Relaxed structures: F-43m GaN(100) on I4/mmm K2HgO2(001)

8 cells of GaN(100) on 5 of K2HgO2(001), with [001] along [2-10]; the film is strained by −4.1% and −4.1% in the plane and +4.3% along its normal. The learned potential PET-MAD placed the film on the substrate, for up to three pairs of terminations. DFT then relaxed up to 6 Å on each side of the interface, with the rest of the substrate held and the rest of the film rigid, and the same atoms of each slab alone.

The interface (72 Ga, 15 Hg, 30 K, 72 N and 30 O atoms), relaxed in r2SCAN+rVV10:
219
Lattice="3.856 7.7119 0 -7.7119 3.856 0 0 0 53.76" pbc="T T F"
K -1.921 1.931 6.602
K -5.777 5.787 6.602
K -1.921 5.787 6.602
K 1.935 5.787 6.602
K -1.921 9.643 6.602
O -7.704 3.859 7.023
O -3.848 3.859 7.023
O 0.008 3.859 7.023
O -3.848 7.715 7.023
O 0.008 7.715 7.023
Hg -7.708 3.859 8.998
Hg -3.852 3.859 8.998
Hg 0.004 3.859 8.998
Hg -3.852 7.715 8.998
Hg 0.004 7.715 8.998
O -3.861 3.855 10.968
O -0.005 3.855 10.968
O -3.861 7.711 10.968
O -0.005 7.711 10.968
O 3.851 7.711 10.968
K -1.928 1.928 11.354
K -5.784 5.784 11.354
K -1.928 5.784 11.354
K 1.928 5.784 11.354
K -1.928 9.64 11.354
K 0 0 13.593
K -3.856 3.856 13.593
K 0 3.856 13.593
K -3.856 7.712 13.593
K 0 7.712 13.593
O -1.928 1.928 13.984
O -5.784 5.784 13.984
O -1.928 5.784 13.984
O 1.928 5.784 13.984
O -1.928 9.64 13.984
Hg -1.928 1.928 15.971
Hg -5.784 5.784 15.971
Hg -1.928 5.784 15.971
Hg 1.928 5.784 15.971
Hg -1.928 9.64 15.971
O -1.928 1.928 17.957
O -5.784 5.784 17.957
O -1.928 5.784 17.957
O 1.928 5.784 17.957
O -1.928 9.64 17.957
K 0 0 18.348
K -3.856 3.856 18.348
K 0 3.856 18.348
K -3.856 7.712 18.348
K 0 7.712 18.348
K -1.928 1.928 20.587
K -5.784 5.784 20.587
K -1.928 5.784 20.587
K 1.928 5.784 20.587
K -1.928 9.64 20.587
O -3.859 7.701 20.727
O -3.839 3.859 21.101
O 0.003 3.866 21.08
O -0.012 7.715 21.081
O 3.841 7.704 21.107
Hg -3.858 7.74 22.687
Hg 0.109 3.747 23.039
Hg -0.104 7.778 23.043
Hg -3.629 3.901 23.059
Hg 3.655 7.646 23.068
O -3.857 7.798 24.6
K -1.924 1.897 25.026
O 0.179 3.5 25.007
O -0.111 7.892 25.026
O -3.496 3.916 25.056
O 3.535 7.616 25.065
K 1.994 5.407 25.394
K -2.137 6.226 25.46
K -2.168 9.857 25.64
K -5.54 5.486 25.655
Ga 0.294 3.491 26.938
Ga -0.234 8.036 26.95
Ga -2.928 3.801 26.981
Ga 3.002 7.732 26.988
N -1.266 4.686 27.558
N 1.341 6.858 27.583
N -5.625 7.485 27.608
N -2.025 7.92 27.623
N -3.326 1.904 27.678
N -0.474 1.925 27.685
N -4.372 4.518 27.852
N -3.248 10.898 27.852
Ga 1.821 5.043 28.819
Ga -4.817 6.066 28.78
Ga -1.756 6.514 28.837
Ga -2.827 9.347 28.786
Ga 0.332 0.805 29.046
Ga -4.12 3.037 29.041
Ga -1.033 3.509 29.082
Ga 1.103 8.051 29.089
N -3.272 6.298 30.024
N -4.376 9.109 30.019
N 0.431 4.327 30.074
N -0.361 7.229 30.08
N -2.52 3.296 30.202
N -6.07 5.37 30.168
N 2.59 8.256 30.207
N -1.57 10.042 30.169
Ga -3.822 7.705 31.236
Ga 1.026 2.927 31.286
Ga -5.749 3.85 31.32
Ga -2.887 4.852 31.267
Ga 0.035 5.776 31.285
Ga 2.955 6.698 31.266
Ga -0.956 8.63 31.289
Ga -1.892 1.922 31.387
N -1.423 5.303 32.447
N 1.492 6.25 32.448
N -0.416 2.426 32.477
N -4.297 4.332 32.47
N -5.243 7.233 32.457
N -2.4 8.177 32.457
N 0.488 9.129 32.477
N -3.346 11.077 32.469
Ga 0.035 0.957 33.63
Ga -3.821 2.885 33.63
Ga -0.929 3.849 33.63
Ga 1.963 4.813 33.63
Ga -4.785 5.777 33.63
Ga -1.893 6.741 33.63
Ga 0.999 7.705 33.63
Ga -2.857 9.633 33.63
N -2.375 3.367 34.803
N 0.517 4.331 34.803
N -6.231 5.295 34.803
N -3.339 6.259 34.803
N -0.447 7.223 34.803
N 2.445 8.187 34.803
N -4.303 9.151 34.803
N -1.411 10.115 34.803
Ga -1.893 1.921 35.975
Ga 0.999 2.885 35.975
Ga -5.749 3.849 35.975
Ga -2.857 4.813 35.975
Ga 0.035 5.777 35.975
Ga 2.927 6.741 35.975
Ga -3.821 7.705 35.975
Ga -0.929 8.669 35.975
N -0.447 2.403 37.147
N -4.303 4.331 37.147
N -1.411 5.295 37.147
N 1.481 6.259 37.147
N -5.267 7.223 37.147
N -2.375 8.187 37.147
N 0.517 9.151 37.147
N -3.339 11.079 37.147
Ga 0.035 0.957 38.319
Ga -3.821 2.885 38.319
Ga -0.929 3.849 38.319
Ga 1.963 4.813 38.319
Ga -4.785 5.777 38.319
Ga -1.893 6.741 38.319
Ga 0.999 7.705 38.319
Ga -2.857 9.633 38.319
N -2.375 3.367 39.491
N 0.517 4.331 39.491
N -6.231 5.295 39.491
N -3.339 6.259 39.491
N -0.447 7.223 39.491
N 2.445 8.187 39.491
N -4.303 9.151 39.491
N -1.411 10.115 39.491
Ga -1.893 1.921 40.663
Ga 0.999 2.885 40.663
Ga -5.749 3.849 40.663
Ga -2.857 4.813 40.663
Ga 0.035 5.777 40.663
Ga 2.927 6.741 40.663
Ga -3.821 7.705 40.663
Ga -0.929 8.669 40.663
N -0.447 2.403 41.836
N -4.303 4.331 41.836
N -1.411 5.295 41.836
N 1.481 6.259 41.836
N -5.267 7.223 41.836
N -2.375 8.187 41.836
N 0.517 9.151 41.836
N -3.339 11.079 41.836
Ga 0.036 0.957 43.002
Ga -3.82 2.885 43.002
Ga -0.929 3.849 43.003
Ga 1.964 4.813 43.002
Ga -4.785 5.777 43.003
Ga -1.892 6.741 43.002
Ga 0.999 7.705 43.003
Ga -2.857 9.633 43.003
N -2.373 3.365 44.17
N 0.516 4.329 44.168
N -6.229 5.293 44.17
N -3.34 6.257 44.168
N -0.445 7.221 44.17
N 2.444 8.185 44.168
N -4.301 9.149 44.17
N -1.412 10.113 44.168
Ga -1.889 1.918 45.343
Ga 1 2.884 45.343
Ga -5.745 3.846 45.343
Ga -2.856 4.812 45.343
Ga 0.039 5.774 45.343
Ga 2.928 6.74 45.343
Ga -3.817 7.702 45.343
Ga -0.928 8.668 45.343
N -0.484 2.514 46.531
N -4.34 4.442 46.531
N -1.372 5.18 46.527
N 1.444 6.37 46.531
N -5.228 7.108 46.527
N -2.412 8.299 46.531
N 0.556 9.036 46.527
N -3.3 10.964 46.527
Ga 0.037 0.954 47.161
Ga -3.819 2.882 47.161
Ga 1.965 4.81 47.161
Ga -1.891 6.738 47.161

The strained slab of F-43m GaN(100) alone (72 Ga and 72 N atoms), relaxed in r2SCAN+rVV10:
144
Lattice="3.856 7.7119 0 -7.7119 3.856 0 0 0 33.6" pbc="T T F"
Ga 1.003 2.882 6.783
Ga -2.853 4.809 6.783
Ga 2.93 6.737 6.783
Ga -0.925 8.665 6.783
N -0.563 2.36 7.413
N -4.419 4.288 7.413
N -1.289 5.332 7.413
N 1.365 6.216 7.413
N -5.145 7.26 7.413
N -2.491 8.144 7.413
N 0.639 9.188 7.413
N -3.217 11.116 7.413
Ga 0.038 0.954 8.597
Ga -3.817 2.882 8.597
Ga -0.925 3.846 8.597
Ga 1.966 4.81 8.597
Ga -4.781 5.774 8.597
Ga -1.889 6.738 8.597
Ga 1.003 7.702 8.597
Ga -2.853 9.63 8.597
N -2.37 3.361 9.777
N 0.52 4.331 9.777
N -6.226 5.289 9.777
N -3.336 6.259 9.777
N -0.442 7.217 9.777
N 2.448 8.187 9.777
N -4.298 9.145 9.777
N -1.408 10.115 9.777
Ga -1.889 1.919 10.945
Ga 1.003 2.882 10.943
Ga -5.744 3.846 10.945
Ga -2.853 4.81 10.943
Ga 0.039 5.774 10.945
Ga 2.931 6.738 10.943
Ga -3.817 7.702 10.945
Ga -0.925 8.666 10.943
N -0.442 2.401 12.112
N -4.298 4.329 12.112
N -1.407 5.292 12.112
N 1.486 6.256 12.112
N -5.263 7.22 12.112
N -2.37 8.184 12.112
N 0.521 9.148 12.112
N -3.335 11.076 12.112
Ga 0.04 0.955 13.28
Ga -3.816 2.883 13.28
Ga -0.924 3.847 13.28
Ga 1.968 4.811 13.28
Ga -4.78 5.775 13.28
Ga -1.888 6.739 13.28
Ga 1.004 7.703 13.28
Ga -2.852 9.631 13.28
N -2.37 3.365 14.452
N 0.522 4.329 14.452
N -6.226 5.293 14.452
N -3.334 6.257 14.452
N -0.442 7.221 14.452
N 2.45 8.185 14.452
N -4.298 9.149 14.452
N -1.406 10.113 14.452
Ga -1.888 1.919 15.624
Ga 1.004 2.883 15.624
Ga -5.744 3.847 15.624
Ga -2.852 4.811 15.624
Ga 0.04 5.775 15.624
Ga 2.932 6.739 15.624
Ga -3.816 7.703 15.624
Ga -0.924 8.667 15.624
N -0.442 2.401 16.797
N -4.298 4.329 16.797
N -1.406 5.293 16.797
N 1.486 6.257 16.797
N -5.262 7.221 16.797
N -2.37 8.185 16.797
N 0.522 9.149 16.797
N -3.334 11.077 16.797
Ga 0.04 0.955 17.969
Ga -3.816 2.883 17.969
Ga -0.924 3.847 17.969
Ga 1.968 4.811 17.969
Ga -4.78 5.775 17.969
Ga -1.888 6.739 17.969
Ga 1.004 7.703 17.969
Ga -2.852 9.631 17.969
N -2.37 3.365 19.141
N 0.522 4.329 19.141
N -6.226 5.293 19.141
N -3.334 6.257 19.141
N -0.442 7.221 19.141
N 2.45 8.185 19.141
N -4.298 9.149 19.141
N -1.406 10.113 19.141
Ga -1.888 1.919 20.313
Ga 1.004 2.883 20.313
Ga -5.744 3.847 20.313
Ga -2.852 4.811 20.313
Ga 0.04 5.775 20.313
Ga 2.932 6.739 20.313
Ga -3.816 7.703 20.313
Ga -0.924 8.667 20.313
N -0.442 2.401 21.485
N -4.298 4.329 21.485
N -1.406 5.293 21.485
N 1.486 6.257 21.485
N -5.262 7.221 21.485
N -2.37 8.185 21.485
N 0.522 9.149 21.485
N -3.334 11.077 21.485
Ga 0.042 0.955 22.652
Ga -3.814 2.883 22.652
Ga -0.923 3.846 22.652
Ga 1.97 4.811 22.652
Ga -4.779 5.774 22.652
Ga -1.886 6.739 22.652
Ga 1.005 7.702 22.652
Ga -2.851 9.63 22.652
N -2.367 3.363 23.82
N 0.521 4.326 23.818
N -6.223 5.291 23.82
N -3.335 6.254 23.818
N -0.44 7.219 23.82
N 2.449 8.182 23.818
N -4.295 9.147 23.82
N -1.407 10.11 23.818
Ga -1.884 1.916 24.992
Ga 1.005 2.882 24.992
Ga -5.74 3.844 24.992
Ga -2.851 4.81 24.992
Ga 0.044 5.772 24.992
Ga 2.933 6.738 24.992
Ga -3.812 7.7 24.992
Ga -0.923 8.666 24.992
N -0.479 2.512 26.18
N -4.335 4.44 26.18
N -1.366 5.177 26.177
N 1.449 6.368 26.18
N -5.222 7.105 26.177
N -2.407 8.296 26.18
N 0.562 9.033 26.177
N -3.294 10.961 26.177
Ga 0.042 0.952 26.81
Ga -3.813 2.88 26.81
Ga 1.97 4.808 26.81
Ga -1.886 6.736 26.81

The interface (72 Ga, 15 Hg, 30 K, 72 N and 30 O atoms), relaxed in r2SCAN+rVV10:
219
Lattice="3.856 7.7119 0 -7.7119 3.856 0 0 0 56" pbc="T T F"
K -1.921 1.931 6.626
K -5.777 5.787 6.626
K -1.921 5.787 6.626
K 1.935 5.787 6.626
K -1.921 9.643 6.626
O -7.704 3.859 7.047
O -3.848 3.859 7.047
O 0.008 3.859 7.047
O -3.848 7.715 7.047
O 0.008 7.715 7.047
Hg -7.708 3.859 9.021
Hg -3.852 3.859 9.021
Hg 0.004 3.859 9.021
Hg -3.852 7.715 9.021
Hg 0.004 7.715 9.021
O -3.861 3.855 10.992
O -0.005 3.855 10.992
O -3.861 7.711 10.992
O -0.005 7.711 10.992
O 3.851 7.711 10.992
K -1.928 1.928 11.378
K -5.784 5.784 11.378
K -1.928 5.784 11.378
K 1.928 5.784 11.378
K -1.928 9.64 11.378
K 0 0 13.617
K -3.856 3.856 13.617
K 0 3.856 13.617
K -3.856 7.712 13.617
K 0 7.712 13.617
O -1.928 1.928 14.008
O -5.784 5.784 14.008
O -1.928 5.784 14.008
O 1.928 5.784 14.008
O -1.928 9.64 14.008
Hg -1.928 1.928 15.994
Hg -5.784 5.784 15.994
Hg -1.928 5.784 15.994
Hg 1.928 5.784 15.994
Hg -1.928 9.64 15.994
O -1.928 1.928 17.981
O -5.784 5.784 17.981
O -1.928 5.784 17.981
O 1.928 5.784 17.981
O -1.928 9.64 17.981
K 0 0 18.372
K -3.856 3.856 18.372
K 0 3.856 18.372
K -3.856 7.712 18.372
K 0 7.712 18.372
K -1.928 1.928 20.611
K -5.784 5.784 20.611
K -1.928 5.784 20.611
K 1.928 5.784 20.611
K -1.928 9.64 20.611
O 0.001 0.001 21.015
O -3.858 3.855 20.996
O -0.002 3.856 20.978
O -3.858 7.71 20.99
O -0.001 7.711 20.979
Hg -0.01 3.877 22.95
Hg 0.034 7.721 22.95
Hg -3.839 3.837 22.969
Hg -7.666 3.895 22.988
Hg -3.858 7.709 22.962
O -3.814 3.817 24.907
O -7.621 3.929 24.931
O -0.015 3.898 24.887
O -3.854 7.715 24.904
O 0.072 7.735 24.887
K 1.945 5.818 25.592
K -1.878 9.586 25.591
K -1.809 1.957 25.749
K -1.971 5.798 25.7
K -5.737 5.872 25.76
N 0.415 2.909 28.124
N -3.182 5.166 28.145
N 2.185 6.508 28.193
N -1.348 8.734 28.151
Ga -3.849 6.548 29.233
Ga -4.757 9.002 29.245
Ga 0.11 4.255 29.346
Ga -2.975 3.867 29.384
Ga -6.788 5.607 29.435
Ga -0.98 7.42 29.375
Ga 2.069 7.835 29.41
Ga -1.812 9.928 29.44
N -0.466 0.985 30.51
N -4.279 2.989 30.506
N -1.42 3.942 30.514
N -5.259 5.833 30.529
N 0.527 7.751 30.545
N -3.348 9.714 30.529
N 1.469 4.845 30.567
N -2.364 6.83 30.563
Ga -0.958 2.471 31.675
Ga -4.796 4.413 31.708
Ga -1.888 5.389 31.708
Ga 0.996 6.287 31.713
Ga -5.751 7.272 31.723
Ga -2.854 8.265 31.718
Ga 0.063 9.226 31.688
Ga -3.808 11.13 31.714
N -2.371 1.99 32.871
N 0.493 2.933 32.871
N -6.229 3.916 32.883
N -3.338 4.879 32.875
N -0.448 5.841 32.892
N 2.445 6.804 32.877
N -4.301 7.77 32.881
N -1.391 8.753 32.872
Ga -2.857 3.438 34.042
Ga 0.034 4.388 34.042
Ga -6.717 5.361 34.045
Ga -3.817 6.321 34.045
Ga -0.927 7.297 34.041
Ga 1.965 8.249 34.041
Ga -4.786 9.219 34.046
Ga -1.888 10.182 34.046
N -0.446 1.023 35.213
N -4.302 2.951 35.213
N -1.41 3.915 35.213
N 1.482 4.879 35.213
N -5.266 5.843 35.213
N -2.374 6.807 35.213
N 0.518 7.771 35.213
N -3.338 9.699 35.213
Ga -0.928 2.469 36.385
Ga -4.784 4.397 36.385
Ga -1.892 5.361 36.385
Ga 1 6.325 36.385
Ga -5.748 7.289 36.385
Ga -2.856 8.253 36.385
Ga 0.036 9.217 36.385
Ga -3.82 11.145 36.385
N -2.374 1.987 37.557
N 0.518 2.951 37.557
N -6.23 3.915 37.557
N -3.338 4.879 37.557
N -0.446 5.843 37.557
N 2.446 6.807 37.557
N -4.302 7.771 37.557
N -1.41 8.735 37.557
Ga -2.856 3.433 38.73
Ga 0.036 4.397 38.73
Ga -6.712 5.361 38.73
Ga -3.82 6.325 38.73
Ga -0.928 7.289 38.73
Ga 1.964 8.253 38.73
Ga -4.784 9.217 38.73
Ga -1.892 10.181 38.73
N -0.446 1.023 39.902
N -4.302 2.951 39.902
N -1.41 3.915 39.902
N 1.482 4.879 39.902
N -5.266 5.843 39.902
N -2.374 6.807 39.902
N 0.518 7.771 39.902
N -3.338 9.699 39.902
Ga -0.928 2.469 41.074
Ga -4.784 4.397 41.074
Ga -1.892 5.361 41.074
Ga 1 6.325 41.074
Ga -5.748 7.289 41.074
Ga -2.856 8.253 41.074
Ga 0.036 9.217 41.074
Ga -3.82 11.145 41.074
N -2.374 1.987 42.246
N 0.518 2.951 42.246
N -6.23 3.915 42.246
N -3.338 4.879 42.246
N -0.446 5.843 42.246
N 2.446 6.807 42.246
N -4.302 7.771 42.246
N -1.41 8.735 42.246
Ga -2.856 3.433 43.418
Ga 0.036 4.397 43.418
Ga -6.712 5.361 43.418
Ga -3.82 6.325 43.418
Ga -0.928 7.289 43.418
Ga 1.964 8.253 43.418
Ga -4.784 9.217 43.418
Ga -1.892 10.181 43.418
N -0.448 1.024 44.594
N -4.304 2.952 44.594
N -1.409 3.91 44.587
N 1.48 4.88 44.594
N -5.265 5.838 44.587
N -2.376 6.808 44.594
N 0.518 7.765 44.587
N -3.337 9.694 44.587
Ga -1.89 5.35 45.744
Ga -5.746 7.278 45.744
Ga 0.038 9.206 45.744
Ga -3.818 11.134 45.744
Ga -0.931 2.476 45.76
Ga -4.787 4.404 45.76
Ga 0.997 6.332 45.76
Ga -2.859 8.26 45.76
N -2.382 1.972 46.931
N 0.53 2.943 46.933
N -6.238 3.9 46.931
N -3.326 4.871 46.933
N -0.454 5.828 46.931
N 2.458 6.799 46.933
N -4.31 7.756 46.931
N -1.398 8.727 46.933
Ga -3.056 3.341 48.101
Ga 0.247 4.444 48.103
Ga -6.912 5.269 48.101
Ga -3.609 6.372 48.103
Ga -1.128 7.197 48.101
Ga 2.175 8.3 48.103
Ga -4.984 9.125 48.101
Ga -1.681 10.228 48.103
N -0.502 1.189 49.331
N -4.358 3.117 49.331
N 1.426 5.045 49.331
N -2.43 6.973 49.331

The strained slab of F-43m GaN(100) alone (72 Ga and 72 N atoms), relaxed in r2SCAN+rVV10:
144
Lattice="3.856 7.7119 0 -7.7119 3.856 0 0 0 34.56" pbc="T T F"
N -0.41 2.921 6.783
N -2.557 5.419 6.783
N 3.229 7.348 6.783
N -2.336 8.706 6.783
Ga 0.284 1.302 7.546
Ga -2.139 3.707 7.545
Ga -1.645 7.085 7.545
Ga -4.065 9.492 7.544
Ga 0.374 4.129 7.948
Ga -3.908 5.914 7.948
Ga 1.877 7.842 7.948
Ga -1.552 9.912 7.948
N -3.936 2.985 8.779
N 1.846 4.914 8.778
N -5.557 5.659 8.779
N 0.228 7.587 8.778
N -0.739 1.02 9.161
N -1.152 4.096 9.161
N -2.668 6.804 9.161
N -3.078 9.88 9.161
Ga -4.786 4.31 10.071
Ga 0.998 6.238 10.071
Ga -5.671 7.228 10.071
Ga 0.113 9.155 10.071
Ga -0.942 2.541 10.232
Ga -1.902 5.435 10.232
Ga -2.87 8.325 10.232
Ga -3.829 11.219 10.232
N -2.4 1.99 11.343
N 0.588 2.971 11.314
N -6.188 3.94 11.343
N -3.383 4.861 11.314
N -0.405 5.869 11.343
N 2.401 6.789 11.314
N -4.328 7.774 11.343
N -1.341 8.755 11.314
Ga -2.868 3.441 12.499
Ga 0.061 4.403 12.492
Ga -6.683 5.382 12.499
Ga -3.821 6.322 12.492
Ga -0.899 7.31 12.499
Ga 1.963 8.25 12.492
Ga -4.796 9.224 12.499
Ga -1.867 10.187 12.492
N -0.435 1.03 13.665
N -4.291 2.958 13.665
N -1.399 3.922 13.665
N 1.493 4.886 13.665
N -5.255 5.85 13.665
N -2.363 6.814 13.665
N 0.529 7.778 13.665
N -3.327 9.706 13.665
Ga -0.917 2.476 14.837
Ga -4.773 4.404 14.837
Ga -1.881 5.368 14.837
Ga 1.011 6.332 14.837
Ga -5.737 7.296 14.837
Ga -2.845 8.26 14.837
Ga 0.047 9.224 14.837
Ga -3.809 11.152 14.837
N -2.363 1.994 16.009
N 0.529 2.958 16.009
N -6.219 3.922 16.009
N -3.327 4.886 16.009
N -0.435 5.85 16.009
N 2.457 6.814 16.009
N -4.291 7.778 16.009
N -1.399 8.742 16.009
Ga -2.845 3.44 17.181
Ga 0.047 4.404 17.181
Ga -6.701 5.368 17.181
Ga -3.809 6.332 17.181
Ga -0.917 7.296 17.181
Ga 1.975 8.26 17.181
Ga -4.773 9.224 17.181
Ga -1.881 10.188 17.181
N -0.435 1.03 18.354
N -4.291 2.958 18.354
N -1.399 3.922 18.354
N 1.493 4.886 18.354
N -5.255 5.85 18.354
N -2.363 6.814 18.354
N 0.529 7.778 18.354
N -3.327 9.706 18.354
Ga -0.917 2.476 19.526
Ga -4.773 4.404 19.526
Ga -1.881 5.368 19.526
Ga 1.011 6.332 19.526
Ga -5.737 7.296 19.526
Ga -2.845 8.26 19.526
Ga 0.047 9.224 19.526
Ga -3.809 11.152 19.526
N -2.363 1.994 20.698
N 0.529 2.958 20.698
N -6.219 3.922 20.698
N -3.327 4.886 20.698
N -0.435 5.85 20.698
N 2.457 6.814 20.698
N -4.291 7.778 20.698
N -1.399 8.742 20.698
Ga -2.845 3.44 21.87
Ga 0.047 4.404 21.87
Ga -6.701 5.368 21.87
Ga -3.809 6.332 21.87
Ga -0.917 7.296 21.87
Ga 1.975 8.26 21.87
Ga -4.773 9.224 21.87
Ga -1.881 10.188 21.87
N -0.437 1.031 23.046
N -4.293 2.959 23.046
N -1.399 3.917 23.039
N 1.491 4.887 23.046
N -5.255 5.845 23.039
N -2.365 6.815 23.046
N 0.529 7.773 23.039
N -3.326 9.701 23.039
Ga -0.92 2.483 24.212
Ga -4.776 4.411 24.212
Ga -1.879 5.357 24.196
Ga 1.008 6.339 24.212
Ga -5.735 7.285 24.196
Ga -2.848 8.267 24.212
Ga 0.049 9.213 24.196
Ga -3.807 11.141 24.196
N -2.371 1.979 25.383
N 0.541 2.95 25.384
N -6.227 3.907 25.383
N -3.315 4.878 25.384
N -0.443 5.835 25.383
N 2.469 6.806 25.384
N -4.299 7.763 25.383
N -1.387 8.734 25.384
Ga -3.045 3.348 26.553
Ga 0.258 4.451 26.555
Ga -6.901 5.276 26.553
Ga -3.598 6.379 26.555
Ga -1.117 7.204 26.553
Ga 2.186 8.307 26.555
Ga -4.973 9.132 26.553
Ga -1.67 10.235 26.555
N -0.491 1.196 27.783
N -4.347 3.124 27.783
N 1.437 5.052 27.783
N -2.419 6.98 27.783
